Relaxed structures from a DFT study of a neutral Zn atom on Ga's site in clean GaP(001)-2×4 with mixed dimers

They can include metastable forms and reference structures, such as a clean host or a free molecule. Learned potentials proposed many of the starting structures, and made any amorphous part.

A slab (Ga81H24P82Zn, net moment 1 μB), relaxed in r2SCAN+rVV10 with the first 56 atoms held:
188
Lattice="15.3776 0 0 0 15.3776 0 0 0 27.5" pbc="T T F"
H 0.835 0 6
H 3.01 0 6
H 6.854 0 6
H 8.524 0 6
H 10.698 0 6
H 14.543 0 6
H 3.01 3.844 6
H 4.679 3.844 6
H 6.854 3.844 6
H 10.698 3.844 6
H 12.368 3.844 6
H 14.543 3.844 6
H 0.835 7.689 6
H 3.01 7.689 6
H 6.854 7.689 6
H 8.524 7.689 6
H 10.698 7.689 6
H 14.543 7.689 6
H 3.01 11.533 6
H 4.679 11.533 6
H 6.854 11.533 6
H 10.698 11.533 6
H 12.368 11.533 6
H 14.543 11.533 6
P 1.922 0 6.929
P 5.767 0 6.929
P 9.611 0 6.929
P 13.455 0 6.929
P 1.922 3.844 6.929
P 5.767 3.844 6.929
P 9.611 3.844 6.929
P 13.455 3.844 6.929
P 1.922 7.689 6.929
P 5.767 7.689 6.929
P 9.611 7.689 6.929
P 13.455 7.689 6.929
P 1.922 11.533 6.929
P 5.767 11.533 6.929
P 9.611 11.533 6.929
P 13.455 11.533 6.929
Ga 1.922 1.922 8.288
Ga 5.767 1.922 8.288
Ga 9.611 1.922 8.288
Ga 13.455 1.922 8.288
Ga 1.922 5.767 8.288
Ga 5.767 5.767 8.288
Ga 9.611 5.767 8.288
Ga 13.455 5.767 8.288
Ga 1.922 9.611 8.288
Ga 5.767 9.611 8.288
Ga 9.611 9.611 8.288
Ga 13.455 9.611 8.288
Ga 1.922 13.455 8.288
Ga 5.767 13.455 8.288
Ga 9.611 13.455 8.288
Ga 13.455 13.455 8.288
P 0.018 1.944 9.644
P 7.706 1.95 9.64
P 0.018 5.742 9.642
P 7.706 5.739 9.64
P 0.018 9.631 9.644
P 7.706 9.636 9.639
P 0.018 13.432 9.642
P 7.706 13.429 9.638
P 3.851 13.487 9.65
P 3.851 1.892 9.651
P 11.563 1.893 9.652
P 3.852 5.796 9.652
P 11.561 5.796 9.653
P 3.851 9.58 9.65
P 11.563 9.58 9.651
P 11.561 13.486 9.65
Ga 0.038 -0.001 10.991
Ga 3.896 0.001 11.048
Ga 7.727 -0.001 10.976
Ga 11.64 0.001 11.047
Ga 0.08 3.845 11.016
Ga 3.862 3.844 10.991
Ga 7.769 3.845 11.023
Ga 11.593 3.844 10.991
Ga 0.037 7.685 10.991
Ga 3.895 7.688 11.049
Ga 7.726 7.687 10.977
Ga 11.639 7.689 11.048
Ga 0.079 11.534 11.013
Ga 3.855 11.533 10.982
Ga 7.769 11.534 11.015
Ga 11.599 11.534 10.983
P 9.671 0.002 12.327
P 5.804 3.843 12.322
P 9.669 7.689 12.329
P 5.802 11.532 12.311
P 9.693 11.53 12.346
P 5.824 0.004 12.363
P 13.554 -0.001 12.426
P 1.956 3.847 12.398
P 9.691 3.842 12.356
P 13.54 3.847 12.364
P 1.939 7.682 12.393
P 5.824 7.69 12.364
P 13.554 7.683 12.426
P 1.956 11.534 12.395
P 13.539 11.535 12.361
P 1.94 15.375 12.393
Ga 5.844 1.937 13.705
Ga 9.647 1.917 13.704
Ga 5.828 5.753 13.699
Ga 9.66 5.769 13.697
Ga 5.822 9.628 13.69
Ga 9.666 9.608 13.69
Ga 5.809 13.441 13.68
Ga 9.681 13.458 13.679
Ga 1.931 1.931 13.763
Ga 13.56 1.948 13.762
Ga 13.56 5.74 13.776
Ga 1.93 5.755 13.777
Ga 1.926 9.615 13.757
Ga 13.563 9.634 13.755
Ga 1.929 13.446 13.768
Ga 13.562 13.431 13.768
P 11.602 1.947 15.034
P 3.889 1.951 15.036
P 7.747 1.966 15.049
P 7.746 5.732 15.015
P 11.602 5.737 15.049
P 3.883 9.628 15.032
P 7.744 9.645 15.034
P 11.606 9.626 15.031
P 3.887 13.43 15.049
P 7.746 13.429 14.996
P 11.604 13.428 15.048
P 3.889 5.738 15.052
P 0.056 1.94 15.234
P 0.055 9.628 15.227
P 0.057 13.44 15.244
P 0.056 5.756 15.253
Ga 3.877 0.013 16.331
Ga 7.742 0.004 16.284
Ga 11.622 0.011 16.331
Ga 3.878 7.691 16.339
Ga 7.741 7.663 16.291
Ga 11.619 7.689 16.337
Ga 11.541 3.832 16.449
Zn 7.746 3.868 16.418
Ga 3.937 11.516 16.432
Ga 11.545 11.514 16.43
Ga 7.747 11.56 16.404
Ga 3.94 3.833 16.456
Ga 0.055 0.008 16.619
Ga 0.054 7.704 16.627
Ga 0.06 3.839 16.679
Ga 0.059 11.526 16.669
P 5.819 7.642 17.617
P 9.673 7.642 17.609
P 5.818 15.333 17.611
P 9.674 15.331 17.604
P 5.871 3.892 17.797
P 9.619 3.89 17.801
P 5.874 11.561 17.794
P 9.615 11.561 17.799
P 2.078 0.035 17.946
P 13.414 0.032 17.951
P 2.086 3.826 18.016
P 13.401 3.825 18.005
P 2.077 7.732 17.953
P 13.413 7.73 17.959
P 2.094 11.503 18.009
P 13.394 11.502 18.002
Ga 12.364 5.798 18.848
Ga 3.125 13.481 18.824
Ga 12.364 13.477 18.824
Ga 3.123 5.802 18.852
Ga 3.253 1.91 18.962
Ga 5.933 1.871 18.988
Ga 9.555 1.867 18.985
Ga 12.237 1.91 18.954
Ga 5.939 9.53 19.018
Ga 9.551 9.526 19.016
Ga 3.27 9.59 18.968
Ga 12.219 9.59 18.966
Ga 5.629 5.812 19.206
Ga 9.856 5.815 19.203
Ga 5.626 13.509 19.2
Ga 9.863 13.511 19.199
Ga 7.743 6.787 20.125
Ga 7.744 14.468 20.109
P 7.745 1.429 20.465
P 7.745 9.125 20.515

A slab (Ga81H24P82Zn, net moment 1 μB), relaxed in r2SCAN+rVV10 with the first 56 atoms held:
188
Lattice="15.3776 0 0 0 15.3776 0 0 0 27.5" pbc="T T F"
H 0.835 0 6
H 3.01 0 6
H 6.854 0 6
H 8.524 0 6
H 10.698 0 6
H 14.543 0 6
H 3.01 3.844 6
H 4.679 3.844 6
H 6.854 3.844 6
H 10.698 3.844 6
H 12.368 3.844 6
H 14.543 3.844 6
H 0.835 7.689 6
H 3.01 7.689 6
H 6.854 7.689 6
H 8.524 7.689 6
H 10.698 7.689 6
H 14.543 7.689 6
H 3.01 11.533 6
H 4.679 11.533 6
H 6.854 11.533 6
H 10.698 11.533 6
H 12.368 11.533 6
H 14.543 11.533 6
P 1.922 0 6.929
P 5.767 0 6.929
P 9.611 0 6.929
P 13.455 0 6.929
P 1.922 3.844 6.929
P 5.767 3.844 6.929
P 9.611 3.844 6.929
P 13.455 3.844 6.929
P 1.922 7.689 6.929
P 5.767 7.689 6.929
P 9.611 7.689 6.929
P 13.455 7.689 6.929
P 1.922 11.533 6.929
P 5.767 11.533 6.929
P 9.611 11.533 6.929
P 13.455 11.533 6.929
Ga 1.922 1.922 8.288
Ga 5.767 1.922 8.288
Ga 9.611 1.922 8.288
Ga 13.455 1.922 8.288
Ga 1.922 5.767 8.288
Ga 5.767 5.767 8.288
Ga 9.611 5.767 8.288
Ga 13.455 5.767 8.288
Ga 1.922 9.611 8.288
Ga 5.767 9.611 8.288
Ga 9.611 9.611 8.288
Ga 13.455 9.611 8.288
Ga 1.922 13.455 8.288
Ga 5.767 13.455 8.288
Ga 9.611 13.455 8.288
Ga 13.455 13.455 8.288
P 0.018 1.947 9.643
P 7.706 1.951 9.638
P 0.019 5.745 9.644
P 7.706 5.742 9.64
P 0.019 9.63 9.646
P 7.706 9.635 9.64
P 0.018 13.429 9.641
P 7.706 13.426 9.638
P 3.85 1.893 9.65
P 11.563 1.892 9.651
P 3.852 5.8 9.652
P 11.561 5.799 9.652
P 3.85 9.577 9.651
P 11.563 9.579 9.651
P 3.851 13.485 9.65
P 11.561 13.486 9.652
Ga 3.893 0 11.045
Ga 7.726 -0.001 10.968
Ga 11.641 0.001 11.046
Ga 0.086 3.848 11.016
Ga 3.854 3.846 10.986
Ga 7.765 3.848 11.017
Ga 11.602 3.846 10.984
Ga 0.049 7.686 10.998
Ga 7.718 7.688 10.982
Ga 11.643 7.69 11.05
Ga 0.085 11.53 11.015
Ga 3.854 11.53 10.985
Ga 7.764 11.531 11.017
Ga 11.601 11.531 10.983
Ga 0.036 15.375 10.983
Ga 3.897 7.689 11.056
P 9.668 0.004 12.324
P 5.8 3.849 12.314
P 9.694 3.843 12.344
P 9.668 7.692 12.329
P 5.798 11.524 12.313
P 9.693 11.53 12.343
P 5.827 0.003 12.355
P 13.544 3.847 12.363
P 1.958 3.853 12.404
P 1.947 7.684 12.409
P 5.821 7.691 12.378
P 13.559 7.685 12.427
P 1.957 11.526 12.402
P 13.544 11.534 12.36
P 1.934 15.375 12.385
P 13.555 15.374 12.422
Ga 5.817 1.94 13.681
Ga 9.667 1.923 13.687
Ga 5.779 5.75 13.704
Ga 9.68 5.768 13.681
Ga 5.788 9.63 13.713
Ga 9.664 9.612 13.691
Ga 5.804 13.437 13.669
Ga 9.681 13.456 13.674
Ga 1.923 1.928 13.753
Ga 13.567 1.944 13.753
Ga 13.576 5.741 13.772
Ga 1.958 5.76 13.8
Ga 1.961 9.614 13.786
Ga 13.575 9.635 13.756
Ga 1.924 13.446 13.76
Ga 13.565 13.429 13.766
P 3.881 1.927 15.024
P 11.607 1.939 15.028
P 7.741 1.953 15.023
P 7.742 5.749 14.99
P 11.61 5.735 15.041
P 7.738 9.642 15.028
P 11.612 9.634 15.025
P 3.88 13.445 15.034
P 7.742 13.436 14.982
P 11.606 13.435 15.043
P 3.896 5.754 15.103
P 3.892 9.602 15.091
P 0.052 1.936 15.23
P 0.062 9.619 15.237
P 0.055 13.443 15.246
P 0.062 5.757 15.26
Ga 3.877 0.005 16.333
Ga 11.618 0.008 16.338
Ga 7.741 7.681 16.312
Ga 11.627 7.693 16.317
Ga 7.739 15.364 16.298
Ga 3.928 3.817 16.41
Ga 11.543 3.825 16.428
Ga 7.739 3.874 16.395
Zn 3.802 7.685 16.411
Ga 3.929 11.53 16.395
Ga 11.542 11.524 16.423
Ga 7.742 11.562 16.392
Ga 0.054 0.01 16.627
Ga 0.057 7.7 16.645
Ga 0.057 3.835 16.673
Ga 0.061 11.522 16.663
P 5.848 7.604 17.638
P 9.688 7.642 17.585
P 5.818 15.33 17.613
P 9.668 15.335 17.607
P 5.865 3.846 17.784
P 9.607 3.864 17.788
P 5.863 11.591 17.769
P 9.609 11.58 17.789
P 2.079 0.036 17.956
P 13.41 0.039 17.967
P 2.09 3.799 17.999
P 13.383 3.812 18.01
P 13.396 7.713 17.961
P 2.095 11.515 17.995
P 13.389 11.513 18.002
P 1.995 7.712 18.064
Ga 3.078 5.794 18.811
Ga 12.34 5.781 18.838
Ga 3.129 13.481 18.833
Ga 12.352 13.486 18.838
Ga 3.202 9.563 18.889
Ga 12.238 9.591 18.919
Ga 5.938 1.833 19.024
Ga 9.543 1.839 19.024
Ga 3.271 1.902 18.969
Ga 12.208 1.901 18.974
Ga 9.598 9.54 18.98
Ga 5.804 9.56 18.961
Ga 5.555 5.766 19.191
Ga 9.829 5.821 19.174
Ga 5.628 13.515 19.203
Ga 9.853 13.522 19.206
Ga 7.667 6.716 20.068
Ga 7.737 14.479 20.133
P 7.696 9.074 20.336
P 7.741 1.434 20.53

A slab (Ga81H24P82Zn, net moment 1 μB), relaxed in r2SCAN+rVV10 with the first 56 atoms held:
188
Lattice="15.3776 0 0 0 15.3776 0 0 0 27.5" pbc="T T F"
H 0.835 0 6
H 3.01 0 6
H 6.854 0 6
H 8.524 0 6
H 10.698 0 6
H 14.543 0 6
H 3.01 3.844 6
H 4.679 3.844 6
H 6.854 3.844 6
H 10.698 3.844 6
H 12.368 3.844 6
H 14.543 3.844 6
H 0.835 7.689 6
H 3.01 7.689 6
H 6.854 7.689 6
H 8.524 7.689 6
H 10.698 7.689 6
H 14.543 7.689 6
H 3.01 11.533 6
H 4.679 11.533 6
H 6.854 11.533 6
H 10.698 11.533 6
H 12.368 11.533 6
H 14.543 11.533 6
P 1.922 0 6.929
P 5.767 0 6.929
P 9.611 0 6.929
P 13.455 0 6.929
P 1.922 3.844 6.929
P 5.767 3.844 6.929
P 9.611 3.844 6.929
P 13.455 3.844 6.929
P 1.922 7.689 6.929
P 5.767 7.689 6.929
P 9.611 7.689 6.929
P 13.455 7.689 6.929
P 1.922 11.533 6.929
P 5.767 11.533 6.929
P 9.611 11.533 6.929
P 13.455 11.533 6.929
Ga 1.922 1.922 8.288
Ga 5.767 1.922 8.288
Ga 9.611 1.922 8.288
Ga 13.455 1.922 8.288
Ga 1.922 5.767 8.288
Ga 5.767 5.767 8.288
Ga 9.611 5.767 8.288
Ga 13.455 5.767 8.288
Ga 1.922 9.611 8.288
Ga 5.767 9.611 8.288
Ga 9.611 9.611 8.288
Ga 13.455 9.611 8.288
Ga 1.922 13.455 8.288
Ga 5.767 13.455 8.288
Ga 9.611 13.455 8.288
Ga 13.455 13.455 8.288
P 0.018 1.944 9.644
P 7.706 1.95 9.64
P 0.018 5.741 9.642
P 7.706 5.738 9.639
P 0.017 9.631 9.642
P 7.706 9.635 9.638
P 0.017 13.432 9.64
P 7.707 13.43 9.638
P 3.851 1.892 9.651
P 11.563 1.892 9.652
P 3.852 5.796 9.652
P 11.561 5.797 9.652
P 3.851 9.578 9.651
P 11.563 9.579 9.653
P 3.852 13.488 9.65
P 11.561 13.488 9.652
Ga 7.722 0.001 10.976
Ga 0.086 3.844 11.019
Ga 3.853 3.843 10.992
Ga 7.758 3.845 11.024
Ga 11.6 3.844 10.988
Ga 0.039 7.685 10.988
Ga 7.722 7.686 10.976
Ga 0.081 11.534 11.01
Ga 3.855 11.533 10.981
Ga 7.77 11.534 11.011
Ga 11.601 11.534 10.983
Ga 0.04 15.375 10.988
Ga 3.895 0.002 11.051
Ga 11.641 0.003 11.05
Ga 3.895 7.687 11.052
Ga 11.641 7.688 11.05
P 9.666 0.005 12.329
P 5.796 3.844 12.323
P 9.691 3.842 12.346
P 9.666 7.689 12.329
P 5.805 11.532 12.305
P 9.694 11.531 12.345
P 5.826 0.01 12.367
P 1.957 3.845 12.407
P 13.543 3.846 12.365
P 1.936 7.681 12.39
P 5.827 7.685 12.367
P 13.557 7.681 12.425
P 1.955 11.533 12.393
P 13.542 11.535 12.361
P 1.936 15.374 12.391
P 13.557 15.376 12.426
Ga 5.783 1.943 13.714
Ga 9.659 1.925 13.695
Ga 5.77 5.748 13.707
Ga 9.674 5.765 13.686
Ga 5.819 9.629 13.683
Ga 9.67 9.61 13.688
Ga 5.806 13.44 13.674
Ga 9.683 13.458 13.68
Ga 1.95 1.922 13.773
Ga 13.572 1.947 13.762
Ga 13.572 5.739 13.776
Ga 1.948 5.761 13.787
Ga 1.928 9.613 13.754
Ga 13.571 9.632 13.754
Ga 1.93 13.447 13.765
Ga 13.57 13.431 13.768
P 11.606 1.941 15.029
P 7.734 1.964 15.033
P 7.736 5.74 14.994
P 11.606 5.741 15.042
P 3.887 9.634 15.027
P 7.744 9.642 15.025
P 11.612 9.625 15.026
P 3.889 13.42 15.043
P 7.744 13.438 14.991
P 11.608 13.424 15.045
P 3.874 1.966 15.069
P 3.875 5.721 15.082
P 0.061 1.943 15.237
P 0.058 9.622 15.229
P 0.06 13.442 15.248
P 0.061 5.748 15.258
Ga 3.876 0.012 16.303
Ga 7.737 0 16.303
Ga 11.625 0.004 16.329
Ga 3.876 7.687 16.311
Ga 7.74 7.674 16.302
Ga 11.623 7.692 16.335
Ga 11.541 3.833 16.425
Ga 7.727 3.875 16.43
Ga 3.937 11.514 16.424
Ga 11.55 11.51 16.427
Ga 7.747 11.561 16.398
Zn 3.879 3.834 16.488
Ga 0.066 0.014 16.62
Ga 0.064 7.696 16.631
Ga 0.071 3.835 16.695
Ga 0.065 11.523 16.668
P 5.817 7.646 17.608
P 9.675 7.644 17.603
P 5.813 15.327 17.609
P 9.675 15.322 17.599
P 5.861 3.885 17.795
P 9.621 3.885 17.796
P 5.874 11.558 17.786
P 9.617 11.555 17.79
P 2.092 0.039 17.939
P 2.09 7.72 17.946
P 13.414 0.028 17.956
P 13.377 3.822 17.997
P 13.412 7.723 17.963
P 2.1 11.499 18.007
P 13.396 11.497 18.001
P 2.022 3.825 18.104
Ga 3.118 5.763 18.82
Ga 12.345 5.794 18.839
Ga 3.124 13.484 18.816
Ga 12.361 13.469 18.826
Ga 12.235 1.904 18.925
Ga 3.242 1.951 18.904
Ga 9.58 1.846 18.998
Ga 5.894 1.87 18.99
Ga 5.934 9.532 19.014
Ga 9.552 9.526 19.017
Ga 3.271 9.577 18.955
Ga 12.218 9.585 18.966
Ga 5.621 5.813 19.185
Ga 9.84 5.834 19.214
Ga 5.622 13.5 19.193
Ga 9.861 13.499 19.195
Ga 7.717 6.802 20.125
Ga 7.739 14.443 20.102
P 7.742 1.403 20.435
P 7.742 9.139 20.515

A slab (Ga81H24P82Zn, net moment 1 μB), relaxed in r2SCAN+rVV10 with the first 56 atoms held:
188
Lattice="15.3776 0 0 0 15.3776 0 0 0 27.5" pbc="T T F"
H 0.835 0 6
H 3.01 0 6
H 6.854 0 6
H 8.524 0 6
H 10.698 0 6
H 14.543 0 6
H 3.01 3.844 6
H 4.679 3.844 6
H 6.854 3.844 6
H 10.698 3.844 6
H 12.368 3.844 6
H 14.543 3.844 6
H 0.835 7.689 6
H 3.01 7.689 6
H 6.854 7.689 6
H 8.524 7.689 6
H 10.698 7.689 6
H 14.543 7.689 6
H 3.01 11.533 6
H 4.679 11.533 6
H 6.854 11.533 6
H 10.698 11.533 6
H 12.368 11.533 6
H 14.543 11.533 6
P 1.922 0 6.929
P 5.767 0 6.929
P 9.611 0 6.929
P 13.455 0 6.929
P 1.922 3.844 6.929
P 5.767 3.844 6.929
P 9.611 3.844 6.929
P 13.455 3.844 6.929
P 1.922 7.689 6.929
P 5.767 7.689 6.929
P 9.611 7.689 6.929
P 13.455 7.689 6.929
P 1.922 11.533 6.929
P 5.767 11.533 6.929
P 9.611 11.533 6.929
P 13.455 11.533 6.929
Ga 1.922 1.922 8.288
Ga 5.767 1.922 8.288
Ga 9.611 1.922 8.288
Ga 13.455 1.922 8.288
Ga 1.922 5.767 8.288
Ga 5.767 5.767 8.288
Ga 9.611 5.767 8.288
Ga 13.455 5.767 8.288
Ga 1.922 9.611 8.288
Ga 5.767 9.611 8.288
Ga 9.611 9.611 8.288
Ga 13.455 9.611 8.288
Ga 1.922 13.455 8.288
Ga 5.767 13.455 8.288
Ga 9.611 13.455 8.288
Ga 13.455 13.455 8.288
P 0.018 1.944 9.643
P 7.706 1.95 9.64
P 0.017 5.743 9.643
P 7.706 5.74 9.639
P 0.018 9.63 9.645
P 7.706 9.636 9.64
P 0.018 13.43 9.641
P 7.706 13.427 9.64
P 3.853 13.487 9.649
P 3.852 1.891 9.65
P 11.562 1.892 9.651
P 3.852 5.799 9.651
P 11.561 5.8 9.652
P 3.851 9.577 9.651
P 11.562 9.578 9.652
P 11.56 13.487 9.65
Ga 3.893 0 11.047
Ga 7.726 -0.001 10.973
Ga 11.644 0.001 11.046
Ga 0.08 3.846 11.016
Ga 3.852 3.845 10.983
Ga 7.769 3.847 11.02
Ga 11.603 3.846 10.984
Ga 0.038 7.685 10.997
Ga 7.727 7.687 10.977
Ga 0.079 11.531 11.015
Ga 3.852 11.532 10.981
Ga 7.769 11.531 11.019
Ga 11.602 11.533 10.981
Ga 0.038 15.374 10.986
Ga 3.887 7.689 11.055
Ga 11.65 7.69 11.054
P 9.67 0.003 12.327
P 5.8 3.847 12.313
P 9.696 3.846 12.348
P 9.671 7.691 12.33
P 5.798 11.528 12.311
P 9.697 11.528 12.346
P 5.825 0.004 12.362
P 1.958 3.845 12.396
P 13.538 3.847 12.363
P 1.937 7.682 12.403
P 5.824 7.691 12.365
P 13.558 7.684 12.436
P 1.958 11.533 12.394
P 13.537 11.534 12.36
P 1.937 15.372 12.391
P 13.557 15.374 12.424
Ga 5.817 1.943 13.689
Ga 9.674 1.924 13.69
Ga 5.8 5.754 13.689
Ga 9.692 5.771 13.689
Ga 5.812 9.627 13.695
Ga 9.678 9.609 13.696
Ga 5.803 13.437 13.677
Ga 9.687 13.455 13.677
Ga 1.919 1.928 13.756
Ga 13.571 1.946 13.756
Ga 1.899 5.75 13.786
Ga 13.593 5.734 13.786
Ga 1.9 9.622 13.77
Ga 13.589 9.641 13.769
Ga 1.92 13.443 13.767
Ga 13.57 13.427 13.766
P 3.879 1.941 15.031
P 11.612 1.94 15.032
P 7.745 1.954 15.023
P 7.746 5.748 14.996
P 3.875 9.622 15.038
P 7.745 9.644 15.029
P 11.615 9.621 15.038
P 3.88 13.432 15.044
P 7.745 13.438 14.983
P 11.611 13.432 15.044
P 3.877 5.74 15.054
P 11.615 5.74 15.053
P 0.056 1.931 15.236
P 0.055 9.609 15.24
P 0.057 5.766 15.265
P 0.056 13.445 15.255
Ga 3.877 0.006 16.336
Ga 11.623 0.006 16.337
Ga 7.743 7.686 16.313
Ga 7.743 15.366 16.3
Ga 3.933 3.828 16.436
Ga 11.551 3.827 16.435
Ga 7.748 3.87 16.401
Ga 3.857 7.689 16.358
Ga 11.643 7.689 16.358
Ga 3.933 11.519 16.424
Ga 11.549 11.518 16.422
Ga 7.748 11.565 16.396
Ga 0.054 0.01 16.628
Zn 0.055 7.701 16.632
Ga 0.059 11.501 16.64
Ga 0.06 3.853 16.65
P 5.822 7.622 17.617
P 9.673 7.624 17.61
P 5.82 15.334 17.61
P 9.673 15.334 17.605
P 5.877 3.86 17.788
P 9.613 3.861 17.794
P 5.875 11.578 17.779
P 9.614 11.579 17.785
P 2.081 0.037 17.961
P 13.412 0.036 17.968
P 2.098 3.82 18.017
P 13.392 3.82 18.01
P 2.078 7.711 17.98
P 13.416 7.712 17.987
P 2.099 11.499 18.01
P 13.389 11.499 18.003
Ga 3.136 5.801 18.839
Ga 12.356 5.799 18.838
Ga 3.132 13.478 18.83
Ga 12.359 13.476 18.831
Ga 3.248 9.558 18.91
Ga 12.242 9.559 18.909
Ga 5.937 1.838 19.024
Ga 9.556 1.836 19.024
Ga 3.274 1.909 18.967
Ga 12.218 1.91 18.967
Ga 5.863 9.55 18.994
Ga 9.626 9.547 18.993
Ga 5.618 5.789 19.214
Ga 9.872 5.795 19.212
Ga 5.631 13.517 19.201
Ga 9.86 13.52 19.201
Ga 7.744 6.72 20.087
Ga 7.745 14.478 20.125
P 7.745 9.074 20.368
P 7.746 1.433 20.524

A slab (Ga81H24P82Zn, net moment 1 μB), relaxed in r2SCAN+rVV10 with the first 56 atoms held:
188
Lattice="15.3776 0 0 0 15.3776 0 0 0 27.5" pbc="T T F"
H 0.835 0 6
H 3.01 0 6
H 6.854 0 6
H 8.524 0 6
H 10.698 0 6
H 14.543 0 6
H 3.01 3.844 6
H 4.679 3.844 6
H 6.854 3.844 6
H 10.698 3.844 6
H 12.368 3.844 6
H 14.543 3.844 6
H 0.835 7.689 6
H 3.01 7.689 6
H 6.854 7.689 6
H 8.524 7.689 6
H 10.698 7.689 6
H 14.543 7.689 6
H 3.01 11.533 6
H 4.679 11.533 6
H 6.854 11.533 6
H 10.698 11.533 6
H 12.368 11.533 6
H 14.543 11.533 6
P 1.922 0 6.929
P 5.767 0 6.929
P 9.611 0 6.929
P 13.455 0 6.929
P 1.922 3.844 6.929
P 5.767 3.844 6.929
P 9.611 3.844 6.929
P 13.455 3.844 6.929
P 1.922 7.689 6.929
P 5.767 7.689 6.929
P 9.611 7.689 6.929
P 13.455 7.689 6.929
P 1.922 11.533 6.929
P 5.767 11.533 6.929
P 9.611 11.533 6.929
P 13.455 11.533 6.929
Ga 1.922 1.922 8.288
Ga 5.767 1.922 8.288
Ga 9.611 1.922 8.288
Ga 13.455 1.922 8.288
Ga 1.922 5.767 8.288
Ga 5.767 5.767 8.288
Ga 9.611 5.767 8.288
Ga 13.455 5.767 8.288
Ga 1.922 9.611 8.288
Ga 5.767 9.611 8.288
Ga 9.611 9.611 8.288
Ga 13.455 9.611 8.288
Ga 1.922 13.455 8.288
Ga 5.767 13.455 8.288
Ga 9.611 13.455 8.288
Ga 13.455 13.455 8.288
P 0.018 1.944 9.645
P 7.706 1.949 9.64
P 0.018 5.741 9.643
P 7.706 5.74 9.639
P 0.018 9.631 9.643
P 7.706 9.636 9.64
P 0.017 13.431 9.641
P 7.706 13.43 9.639
P 3.853 13.486 9.65
P 3.851 1.892 9.651
P 11.563 1.893 9.652
P 3.852 5.796 9.651
P 11.561 5.796 9.652
P 3.852 9.579 9.65
P 11.562 9.58 9.651
P 11.56 13.487 9.651
Ga 3.894 0 11.047
Ga 7.727 0.001 10.977
Ga 11.643 0.001 11.046
Ga 0.079 3.843 11.021
Ga 3.845 3.844 10.99
Ga 7.769 3.845 11.019
Ga 11.61 3.845 10.991
Ga 0.037 7.685 10.99
Ga 3.891 7.688 11.049
Ga 7.726 7.686 10.977
Ga 11.643 7.69 11.048
Ga 0.079 11.534 11.012
Ga 3.852 11.533 10.983
Ga 7.769 11.534 11.016
Ga 11.603 11.534 10.983
Ga 0.038 15.375 10.99
P 9.67 0.006 12.331
P 5.798 3.844 12.311
P 9.696 3.843 12.346
P 9.67 7.689 12.33
P 5.8 11.532 12.31
P 9.695 11.531 12.345
P 5.825 0.006 12.365
P 1.952 3.845 12.407
P 13.544 3.846 12.374
P 1.94 7.682 12.39
P 5.824 7.689 12.365
P 13.553 7.683 12.423
P 1.954 11.533 12.397
P 13.541 11.534 12.364
P 1.942 15.372 12.389
P 13.552 15.374 12.423
Ga 5.812 1.946 13.695
Ga 9.678 1.927 13.696
Ga 5.798 5.746 13.687
Ga 9.691 5.764 13.688
Ga 5.816 9.629 13.689
Ga 9.674 9.61 13.69
Ga 5.804 13.441 13.68
Ga 9.688 13.458 13.68
Ga 1.899 1.92 13.77
Ga 13.591 1.938 13.771
Ga 13.594 5.747 13.786
Ga 1.896 5.762 13.787
Ga 1.918 9.611 13.757
Ga 13.57 9.63 13.755
Ga 1.921 13.448 13.768
Ga 13.57 13.432 13.768
P 3.875 1.949 15.036
P 11.616 1.947 15.036
P 7.745 1.96 15.028
P 3.874 5.738 15.048
P 7.745 5.746 14.99
P 11.617 5.737 15.047
P 3.878 9.624 15.031
P 7.745 9.644 15.023
P 11.612 9.623 15.031
P 3.883 13.427 15.049
P 7.746 13.435 14.989
P 11.609 13.425 15.049
P 0.057 1.953 15.243
P 0.055 9.625 15.236
P 0.057 5.736 15.268
P 0.057 13.438 15.256
Ga 3.872 0.01 16.33
Ga 11.627 0.009 16.331
Ga 3.874 7.688 16.34
Ga 7.743 7.679 16.303
Ga 11.624 7.686 16.341
Ga 7.743 15.374 16.3
Ga 11.561 3.836 16.449
Ga 7.747 3.875 16.41
Ga 3.934 11.511 16.43
Ga 11.549 11.51 16.429
Ga 7.748 11.561 16.4
Ga 3.92 3.836 16.451
Ga 0.055 0.033 16.596
Ga 0.053 7.677 16.609
Zn 0.059 3.83 16.694
Ga 0.059 11.521 16.67
P 5.821 7.647 17.61
P 9.671 7.647 17.605
P 5.821 15.319 17.605
P 9.672 15.32 17.599
P 5.875 3.889 17.791
P 9.613 3.89 17.797
P 5.874 11.554 17.786
P 9.616 11.554 17.792
P 2.084 0.042 17.957
P 13.409 0.041 17.963
P 2.099 3.821 18.034
P 13.389 3.822 18.026
P 2.082 7.709 17.963
P 13.409 7.708 17.969
P 2.096 11.496 18.013
P 13.392 11.496 18.006
Ga 3.146 5.771 18.845
Ga 12.343 5.769 18.846
Ga 3.124 13.478 18.822
Ga 12.367 13.476 18.822
Ga 3.259 1.935 18.921
Ga 12.231 1.935 18.919
Ga 9.609 1.849 18.999
Ga 5.88 1.852 19
Ga 5.934 9.53 19.022
Ga 9.557 9.527 19.022
Ga 3.272 9.572 18.962
Ga 12.219 9.573 18.961
Ga 5.632 5.837 19.213
Ga 9.858 5.84 19.214
Ga 5.621 13.494 19.196
Ga 9.869 13.497 19.194
Ga 7.744 6.795 20.119
Ga 7.744 14.433 20.096
P 7.745 1.4 20.405
P 7.745 9.129 20.518
